Relaxed structures: PtNi2Ag3O6

Films of PtNi2Ag3O6 with (010) faces were cut to different thicknesses. Each has the bulk's composition, and bare surfaces. Indices refer to the conventional cell of the ordered crystal (C2/m). On the hexagonal axes of the simpler crystal in which Ni and Pt aren't told apart, (010) is of the type {11-20}. The in-plane lattice was held at the bulk's, and all atoms relaxed.

PtNi2Ag3O6 (C2/m), spin-polarized, relaxed in PBEsol:
{"group": "C2/m", "cell": {"a": 5.192, "b": 8.983, "c": 6.378, "beta": 105.67}, "sites": [["Ag", "2a", 0, 0, 0], ["Ag", "4g", 0, 0.3343, 0], ["Ni", "4h", 0, 0.1668, 0.5], ["O", "4i", 0.1092, 0, 0.3396], ["O", "8j", 0.1151, 0.3312, 0.3392], ["Pt", "2d", 0, 0.5, 0.5]]}

The (010) surface of PtNi2Ag3O6 (C2/m), 4.5 Å film, spin-polarized, relaxed in r2SCAN:
12
Lattice="6.4171 0.0002 0 -1.4118 5.0356 0 0 0 16.0331" pbc="T T F"
Ag 0 0 6.599
O 1.982 0.711 6.569
Ni 2.503 2.518 6.644
O 3.023 4.324 6.569
Pt 3.209 0 8.017
O 3.749 1.92 8.017
Ag -0.706 2.518 8.017
O 1.257 3.116 8.017
Ag 0 0 9.434
Ni 2.503 2.518 9.389
O 1.982 0.711 9.464
O 3.023 4.324 9.464

The (010) surface of PtNi2Ag3O6 (C2/m), 4.5 Å film, spin-polarized, relaxed in PBEsol:
12
Lattice="6.3779 0.0004 0 -1.403 4.9993 0 0 0 16.0331" pbc="T T F"
Ag 0 0 6.635
O 1.962 0.731 6.564
O 3.012 4.269 6.564
Ni 2.487 2.5 6.651
Pt 3.189 0 8.017
O 3.716 1.914 8.017
Ag -0.702 2.5 8.017
O 1.259 3.086 8.017
Ag 0 0 9.398
Ni 2.487 2.5 9.382
O 1.962 0.731 9.47
O 3.012 4.269 9.47

The (010) surface of PtNi2Ag3O6 (C2/m), 9.0 Å film, spin-polarized, relaxed in r2SCAN:
24
Lattice="6.4171 0.0002 0 -1.4118 5.0356 0 0 0 20.525" pbc="T T F"
O 1.972 0.689 6.546
O 3.033 4.347 6.546
Ag 0 0 6.628
Ni 2.503 2.518 6.63
Pt 3.209 0 7.972
O 3.733 1.938 8.022
Ag -0.706 2.518 8.02
O 1.272 3.098 8.022
Ag 0 0 9.509
O 2.019 0.641 9.501
Ni 2.503 2.518 9.514
O 2.986 4.395 9.501
Ni 3.209 0 11.011
O 3.692 1.877 11.024
Ag -0.706 2.518 11.016
O 1.314 3.159 11.024
Ag 0 0 12.505
O 1.978 0.58 12.503
O 3.027 4.455 12.503
Pt 2.503 2.518 12.553
Ni 3.209 0 13.895
Ag -0.706 2.518 13.897
O 3.739 1.829 13.979
O 1.266 3.207 13.979

The (010) surface of PtNi2Ag3O6 (C2/m), 9.0 Å film, spin-polarized, relaxed in PBEsol:
24
Lattice="6.3779 0.0004 0 -1.403 4.9993 0 0 0 20.525" pbc="T T F"
O 1.955 0.696 6.557
Ni 2.487 2.5 6.641
O 3.02 4.303 6.557
Ag 0 0 6.684
Pt 3.189 0 7.983
O 3.699 1.933 8.041
O 1.276 3.067 8.041
Ag -0.702 2.5 8.062
Ag 0 0 9.523
O 2.012 0.635 9.52
Ni 2.487 2.5 9.518
O 2.962 4.364 9.52
Ni 3.189 0 11.007
O 3.664 1.865 11.005
Ag -0.702 2.5 11.002
O 1.311 3.135 11.005
Ag 0 0 12.463
O 1.977 0.567 12.484
Pt 2.487 2.5 12.542
O 2.997 4.432 12.484
Ag -0.702 2.5 13.841
Ni 3.189 0 13.884
O 3.722 1.804 13.968
O 1.253 3.196 13.968

The (010) surface of PtNi2Ag3O6 (C2/m), 13.5 Å film, spin-polarized, relaxed in r2SCAN:
36
Lattice="6.4171 0.0002 0 -1.4118 5.0356 0 0 0 25.0169" pbc="T T F"
O 1.972 0.685 6.533
O 3.034 4.351 6.533
Ag 0 0 6.631
Ni 2.503 2.518 6.611
Pt 3.209 0 7.958
O 3.732 1.94 8.015
Ag -0.706 2.518 8.009
O 1.273 3.096 8.015
Ag 0 0 9.509
O 2.028 0.668 9.498
Ni 2.503 2.518 9.495
O 2.978 4.368 9.498
Ni 3.209 0 10.992
O 3.707 1.979 10.995
Ag -0.706 2.518 11.025
O 1.298 3.057 10.995
Ag 0 0 12.508
O 2.021 0.568 12.508
Pt 2.503 2.518 12.508
O 2.984 4.468 12.508
Ni 3.209 0 14.024
O 3.707 1.979 14.022
Ag -0.706 2.518 13.992
O 1.298 3.057 14.022
Ag 0 0 15.508
O 2.028 0.668 15.519
Ni 2.503 2.518 15.522
O 2.978 4.368 15.519
O 3.732 1.94 17.002
Ag -0.706 2.518 17.008
O 1.273 3.096 17.002
Pt 3.209 0 17.059
Ag 0 0 18.386
Ni 2.503 2.518 18.406
O 1.972 0.685 18.484
O 3.034 4.351 18.484

The (010) surface of PtNi2Ag3O6 (C2/m), 13.5 Å film, spin-polarized, relaxed in PBEsol:
36
Lattice="6.3779 0.0004 0 -1.403 4.9993 0 0 0 25.0169" pbc="T T F"
O 1.954 0.691 6.563
Ni 2.487 2.5 6.64
O 3.021 4.308 6.563
Ag 0 0 6.7
Pt 3.189 0 7.986
O 3.701 1.932 8.044
O 1.274 3.068 8.044
Ag -0.702 2.5 8.064
Ag 0 0 9.548
O 2.019 0.641 9.536
Ni 2.487 2.5 9.51
O 2.955 4.358 9.536
Ni 3.189 0 10.999
O 3.681 1.938 10.998
Ag -0.702 2.5 11.037
O 1.294 3.062 10.998
Ag 0 0 12.508
O 2.025 0.546 12.508
Pt 2.487 2.5 12.508
O 2.95 4.454 12.508
Ni 3.189 0 14.018
O 3.681 1.938 14.018
Ag -0.702 2.5 13.98
O 1.294 3.062 14.018
Ag 0 0 15.469
O 2.019 0.641 15.481
Ni 2.487 2.5 15.507
O 2.955 4.358 15.481
Pt 3.189 0 17.03
O 3.701 1.932 16.972
Ag -0.702 2.5 16.952
O 1.274 3.068 16.972
Ag 0 0 18.317
Ni 2.487 2.5 18.377
O 1.954 0.691 18.454
O 3.021 4.308 18.454
